Relaxed surfaces of HgBa2CuO4 (P4/mmm)

Miller indices refer to the conventional cell with roughly a = 3.9 Å, c = 9.6 Å. A slab's termination, or an adsorbate's site, needn't be the most stable one. Unless it was free, the lattice is the bulk crystal's, which may come from another functional.

A (110) slab (16 Ba, 8 Cu, 8 Hg and 32 O atoms), relaxed in r2SCAN:
64
Lattice="5.489 0 0 0 19.3153 0 0 0 26.778" pbc="T T F"
O 1.313 4.829 8.16
O 1.313 14.486 8.16
Ba 0.101 2.907 9.23
Ba 0.101 6.751 9.23
Ba 0.101 12.564 9.23
Ba 0.101 16.409 9.23
Cu 2.625 4.829 9.384
Cu 2.625 14.486 9.384
Hg 2.769 0 9.512
O 2.765 1.969 9.514
O 2.765 7.689 9.514
Hg 2.769 9.658 9.512
O 2.765 11.626 9.514
O 2.765 17.347 9.514
O 4.217 4.829 10.398
O 4.217 14.486 10.398
O 1.385 4.829 10.829
O 1.385 14.486 10.829
Hg 0.008 0 11.978
O 0.014 1.979 11.988
Ba 2.737 2.885 12.045
Cu 5.428 4.829 12.029
Ba 2.737 6.773 12.045
O 0.014 7.679 11.988
Hg 0.008 9.658 11.978
O 0.014 11.636 11.988
Ba 2.737 12.542 12.045
Cu 5.428 14.486 12.029
Ba 2.737 16.431 12.045
O 0.014 17.336 11.988
O 3.959 4.829 13.289
O 3.959 14.486 13.289
O 1.214 4.829 13.489
O 1.214 14.486 13.489
Ba 5.481 2.885 14.733
Cu 2.683 4.829 14.749
Ba 5.481 6.773 14.733
Ba 5.481 12.542 14.733
Cu 2.683 14.486 14.749
Ba 5.481 16.431 14.733
Hg 2.752 0 14.8
O 2.758 1.979 14.79
O 2.758 7.679 14.79
Hg 2.752 9.658 14.8
O 2.758 11.636 14.79
O 2.758 17.336 14.79
O 4.13 4.829 15.949
O 4.13 14.486 15.949
O 1.472 4.829 16.38
O 1.472 14.486 16.38
Hg 0.024 0 17.266
O 0.02 1.969 17.264
O 0.02 7.689 17.264
Hg 0.024 9.658 17.266
O 0.02 11.626 17.264
O 0.02 17.347 17.264
Cu 5.369 4.829 17.394
Cu 5.369 14.486 17.394
Ba 2.846 2.907 17.548
Ba 2.846 6.751 17.548
Ba 2.846 12.564 17.548
Ba 2.846 16.409 17.548
O 4.057 4.829 18.618
O 4.057 14.486 18.618

A (110) slab (16 Ba, 8 Cu, 8 Hg and 32 O atoms), relaxed in r2SCAN with the first 32 atoms held:
64
Lattice="5.489 0 0 0 19.3153 0 0 0 25.4057" pbc="T T F"
O 1.372 4.829 10.644
O 4.117 4.829 10.644
O 1.372 14.486 10.644
O 4.117 14.486 10.644
Hg 2.744 0 12.017
O 2.744 1.977 12.017
Ba 0 2.935 12.017
Cu 2.744 4.829 12.017
Ba 0 6.723 12.017
O 2.744 7.681 12.017
Hg 2.744 9.658 12.017
O 2.744 11.635 12.017
Ba 0 12.592 12.017
Cu 2.744 14.486 12.017
Ba 0 16.381 12.017
O 2.744 17.338 12.017
O 1.372 4.829 13.389
O 4.117 4.829 13.389
O 1.372 14.486 13.389
O 4.117 14.486 13.389
Hg 0 0 14.761
O 0 1.977 14.761
Ba 2.744 2.935 14.761
Cu 0 4.829 14.761
Ba 2.744 6.723 14.761
O 0 7.681 14.761
Hg 0 9.658 14.761
O 0 11.635 14.761
Ba 2.744 12.592 14.761
Cu 0 14.486 14.761
Ba 2.744 16.381 14.761
O 0 17.338 14.761
O 1.242 4.829 8.08
O 4.247 4.829 8.08
O 1.242 14.486 8.08
O 4.247 14.486 8.08
Ba 2.744 2.95 9.077
Ba 2.744 6.707 9.077
Ba 2.744 12.608 9.077
Ba 2.744 16.365 9.077
Cu 0 4.829 9.348
Cu 0 14.486 9.348
Hg 0 0 9.577
O 0 1.963 9.568
O 0 7.694 9.568
Hg 0 9.658 9.577
O 0 11.621 9.568
O 0 17.352 9.568
O 1.27 4.829 16.283
O 4.219 4.829 16.283
O 1.27 14.486 16.283
O 4.219 14.486 16.283
Hg 2.744 0 17.315
O 2.744 1.982 17.32
Ba 0 2.825 17.324
Ba 0 6.833 17.324
O 2.744 7.676 17.32
Hg 2.744 9.658 17.315
O 2.744 11.639 17.32
Ba 0 12.483 17.324
Ba 0 16.49 17.324
O 2.744 17.334 17.32
Cu 2.744 4.829 17.454
Cu 2.744 14.486 17.454

A (101) slab (12 Ba, 6 Cu, 6 Hg and 24 O atoms), relaxed in r2SCAN with the first 16 atoms held:
48
Lattice="7.7626 0 0 0 10.4084 0 0 0 25.5406" pbc="T T F"
Ba 1.941 0.552 11.532
Ba 5.822 0.552 11.532
O 0 5.679 11.501
O 3.881 5.679 11.501
O 0 2.31 12.239
O 3.881 2.31 12.239
Hg 0 7.514 12.239
Hg 3.881 7.514 12.239
Ba 1.941 4.067 12.945
Ba 5.822 4.067 12.945
O 0 9.348 12.976
O 3.881 9.348 12.976
Cu 0 1.586 14.039
O 1.941 1.586 14.039
Cu 3.881 1.586 14.039
O 5.822 1.586 14.039
Ba 1.941 2.092 8.073
Ba 5.822 2.092 8.073
O 0 7.122 8.46
O 3.881 7.122 8.46
O 0 3.668 8.559
O 3.881 3.668 8.559
Hg 0 9.021 8.824
Hg 3.881 9.02 8.824
O 0 0.554 9.266
O 3.881 0.553 9.266
Ba 1.941 5.606 9.328
Ba 5.822 5.606 9.328
O 1.941 3.039 10.424
O 5.822 3.039 10.424
Cu 0 3.057 10.419
Cu 3.881 3.057 10.419
O 0 4.027 15.173
O 3.881 4.027 15.173
Ba 1.941 9.392 15.184
Ba 5.822 9.392 15.184
Hg 0 5.969 15.625
Hg 3.881 5.968 15.624
O 0 0.933 15.856
O 3.881 0.933 15.856
O 0 7.869 15.964
O 3.881 7.869 15.963
Ba 1.941 2.569 16.494
Ba 5.822 2.569 16.494
Cu 0 0.179 17.624
Cu 3.881 0.179 17.624
O 1.941 0.261 17.798
O 5.822 0.261 17.798

A (102) slab (16 Ba, 8 Cu, 8 Hg and 32 O atoms), relaxed in r2SCAN:
64
Lattice="7.7626 0 0 3.8813 12.3906 0 0 0 27.9008" pbc="T T F"
O 7.763 0.369 8.15
O 3.881 3.366 8.686
Ba 1.895 1.644 9.074
Ba 5.867 1.644 9.074
O 7.763 3.353 9.166
Cu 3.881 11.396 9.345
O 5.912 11.333 9.433
O 9.613 11.333 9.433
Cu 7.763 11.248 9.522
Hg 3.881 5.091 9.568
Hg 7.763 5.168 9.811
Ba 5.803 8.693 9.813
Ba 9.722 8.693 9.813
O 3.881 6.833 10.552
O 7.763 6.972 10.632
O 3.881 10.08 10.868
O 7.763 10.027 10.992
O 3.881 1.003 11.288
O 7.763 1.001 11.416
Ba 5.809 11.595 12.166
Ba 9.716 11.595 12.166
Hg 3.881 2.632 12.41
Cu 3.881 8.885 12.435
O 5.827 8.875 12.444
O 9.698 8.875 12.444
Hg 7.763 2.662 12.477
Cu 7.763 8.834 12.465
Ba 1.955 6.18 12.754
Ba 5.807 6.18 12.754
O 3.881 4.239 13.575
O 7.763 4.31 13.587
O 3.881 7.661 13.933
O 7.763 7.627 13.968
O 3.881 10.977 14.314
O 7.763 11.049 14.326
Ba 5.837 9.108 15.147
Ba 9.689 9.108 15.147
Hg 7.763 0.235 15.424
Cu 3.881 6.454 15.436
Hg 3.881 0.265 15.491
O 5.817 6.413 15.457
Cu 7.763 6.403 15.466
O 9.708 6.413 15.457
Ba 1.928 3.692 15.735
Ba 5.835 3.692 15.735
O 7.763 1.896 16.484
O 3.881 1.894 16.613
O 3.881 5.261 16.909
O 7.763 5.208 17.033
O 3.881 8.316 17.269
O 7.763 8.455 17.348
Ba 5.841 6.595 18.088
Ba 9.684 6.595 18.088
Hg 3.881 10.12 18.09
Hg 7.763 10.196 18.333
Cu 3.881 4.04 18.379
O 2.031 3.954 18.468
O 5.732 3.954 18.468
Cu 7.763 3.891 18.556
O 3.881 11.935 18.735
Ba 1.895 1.253 18.827
Ba 5.867 1.253 18.827
O 7.763 11.922 19.215
O 7.763 2.528 19.751

A (111) slab (16 Ba, 8 Cu, 8 Hg and 32 O atoms), relaxed in r2SCAN:
64
Lattice="10.4084 0 0 2.8947 10.5894 0 0 0 26.3598" pbc="T T F"
O 8.345 5.681 7.895
Ba 6.81 3.512 8.445
Cu 6.898 6.705 8.471
Ba 8.427 9.421 8.468
O 7.198 0.882 8.888
Hg 10.035 5.805 8.978
O 6.198 8.249 9.187
O 4.595 3.104 9.34
O 3.945 0.297 9.357
Hg 9.03 0.329 9.384
O 5.544 5.589 9.361
Ba 2.275 2.13 9.85
Ba 3.679 7.548 9.866
O 3.328 10.372 9.888
O 11.71 5.888 9.979
Cu 6.035 9.687 10.535
Cu 4.595 4.459 10.561
O 8.739 8.876 11.111
Ba 5.579 1.328 11.154
O 7.225 3.734 11.245
Ba 7.035 6.597 11.384
Hg 9.071 3.219 11.718
Hg 10.576 8.454 11.733
O 3.75 3.253 11.841
O 4.486 5.876 11.829
O 5.249 8.49 11.826
O 3.047 0.573 11.861
O 10.913 2.721 12.23
O 12.391 8.059 12.421
Ba 2.015 5.189 12.534
Ba 3.476 10.404 12.589
Cu 3.042 2.018 13.17
Cu 4.472 7.309 13.189
Ba 5.498 4.138 13.826
Ba 6.932 9.513 13.771
O 5.531 1.268 13.939
O 7.009 6.606 14.13
O 2.265 0.837 14.534
O 3.027 3.451 14.531
O 3.763 6.074 14.519
O 4.467 8.754 14.498
Hg 7.346 0.872 14.627
Hg 8.851 6.108 14.642
Ba 10.887 2.73 14.975
O 10.697 5.593 15.115
O 9.183 0.45 15.249
Ba 12.343 7.999 15.206
Cu 2.918 4.868 15.799
Cu 4.373 10.229 15.825
O 6.212 3.439 16.381
Ba 3.835 1.779 16.494
Ba 5.239 7.197 16.51
O 7.08 9.544 16.471
O 1.969 3.738 16.999
O 2.918 6.223 17.02
O 3.569 9.03 17.003
Hg 8.892 8.997 16.976
O 1.315 1.078 17.172
Hg 7.887 3.522 17.381
O 10.724 8.444 17.472
Cu 11.024 2.622 17.888
Ba 11.112 5.814 17.914
Ba 12.389 10.495 17.891
O 9.577 3.646 18.465
